Relaxed surfaces of SnSr3S3Se (Pm-3m)

Miller indices refer to the conventional cell with roughly a = 6.0 Å. A slab's termination, or an adsorbate's site, needn't be the most stable one. Unless it was free, the lattice is the bulk crystal's, which may come from another functional.

A (100) slab (9 S, 3 Se, 3 Sn and 9 Sr atoms), relaxed in r2SCAN with the first 8 atoms held:
24
Lattice="6.0532 0 0 0 6.0532 0 0 0 30.5331" pbc="T T F"
Sn 0 0 13.753
S 3.027 0 13.753
S 0 3.027 13.753
Sr 3.027 3.027 13.753
S 0 0 16.78
Sr 3.027 0 16.78
Sr 0 3.027 16.78
Se 3.027 3.027 16.78
Sr 3.027 3.027 7.617
S 3.027 0 7.771
S 0 3.027 7.771
Sn 0 0 7.916
S 0 0 10.61
Sr 3.027 0 10.675
Sr 0 3.027 10.675
Se 3.027 3.027 10.723
Sr 3.027 3.027 19.844
Sn 0 0 19.892
S 3.027 0 19.855
S 0 3.027 19.855
S 0 0 22.688
Sr 3.027 0 22.75
Sr 0 3.027 22.75
Se 3.027 3.027 23.053

A (110) slab (9 S, 3 Se, 3 Sn and 9 Sr atoms), relaxed in r2SCAN with the first 12 atoms held:
24
Lattice="6.0532 0 0 0 8.5605 0 0 0 28.2408" pbc="T T F"
S 0 2.14 11.98
Sr 3.027 2.14 11.98
S 0 6.42 11.98
Sr 3.027 6.42 11.98
Sn 0 0 14.12
S 3.027 0 14.12
Sr 0 4.28 14.12
Se 3.027 4.28 14.12
S 0 2.14 16.261
Sr 3.027 2.14 16.261
S 0 6.42 16.261
Sr 3.027 6.42 16.261
Sr 3.027 6.283 7.915
S 0 6.355 7.919
Se 3.027 0.04 9.734
Sr 0 0.019 9.914
S 3.027 4.376 9.935
Sn 0 4.615 9.907
Sr 0 0.019 18.327
S 3.027 4.376 18.306
Sn 0 4.615 18.334
Se 3.027 0.04 18.507
Sr 3.027 6.283 20.326
S 0 6.355 20.322

A (310) slab (18 S, 6 Se, 6 Sn and 18 Sr atoms), relaxed in r2SCAN with the first 16 atoms held:
48
Lattice="6.0532 0 0 0 19.142 0 0 0 25.9281" pbc="T T F"
S 0 4.785 11.528
Sr 3.027 4.785 11.528
S 0 14.356 11.528
Sr 3.027 14.356 11.528
Sn 0 1.914 12.485
S 3.027 1.914 12.485
Sr 0 11.485 12.485
Se 3.027 11.485 12.485
S 0 8.614 13.443
Sr 3.027 8.614 13.443
S 0 18.185 13.443
Sr 3.027 18.185 13.443
Sr 0 5.743 14.4
Se 3.027 5.743 14.4
Sn 0 15.314 14.4
S 3.027 15.314 14.4
S 0 6.724 7.743
Sr 3.027 15.925 7.72
Sr 3.027 6.636 7.758
S 0 16.026 7.817
Se 3.027 3.763 8.428
Sr 0 3.92 8.81
S 3.027 13.379 8.763
Sn 0 13.597 8.905
Sr 3.027 10.577 9.622
S 0 10.372 9.653
Sr 3.027 1.089 9.795
S 0 1.1 9.926
Sn 0 7.8 10.219
S 3.027 7.696 10.374
Se 3.027 17.263 10.403
Sr 0 17.272 10.56
S 0 12.556 15.307
Sr 3.027 12.405 15.495
Sr 3.027 2.933 15.659
S 0 3.016 15.783
Sn 0 9.378 15.988
S 3.027 9.542 16.137
Sr 0 19.13 16.236
Se 3.027 19.118 16.376
S 0 16.213 16.998
S 0 6.809 17.169
Sr 3.027 16.216 17.158
Sr 3.027 6.866 17.327
Sn 0 4.276 18.091
Sr 0 13.495 18.067
S 3.027 4.196 18.196
Se 3.027 13.475 18.387

A (210) slab (12 S, 4 Se, 4 Sn and 12 Sr atoms), relaxed in r2SCAN with the first 16 atoms held:
32
Lattice="6.0532 0 0 0 13.5354 0 0 0 24.8748" pbc="T T F"
S 0 1.354 10.407
Sr 3.027 1.354 10.407
Sn 0 8.121 10.407
S 3.027 8.121 10.407
S 0 5.414 11.761
Sr 3.027 5.414 11.761
Sr 0 12.182 11.761
Se 3.027 12.182 11.761
Sn 0 2.707 13.114
S 3.027 2.707 13.114
S 0 9.475 13.114
Sr 3.027 9.475 13.114
S 0 0 14.468
Sr 3.027 0 14.468
Sr 0 6.768 14.468
Se 3.027 6.768 14.468
Sr 3.027 6.782 7.901
S 3.027 13.479 7.916
S 0 6.897 8.019
Sn 0 13.449 8.067
Se 3.027 4.085 8.969
Sr 3.027 10.94 9.026
S 0 11.024 9.039
Sr 0 4.115 9.134
S 0 3.947 15.584
Sn 0 10.561 15.621
Sr 3.027 3.917 15.696
S 3.027 10.783 15.682
Sr 0 1.372 16.98
S 0 8.284 17.013
Sr 3.027 8.406 17.049
Se 3.027 1.41 17.302
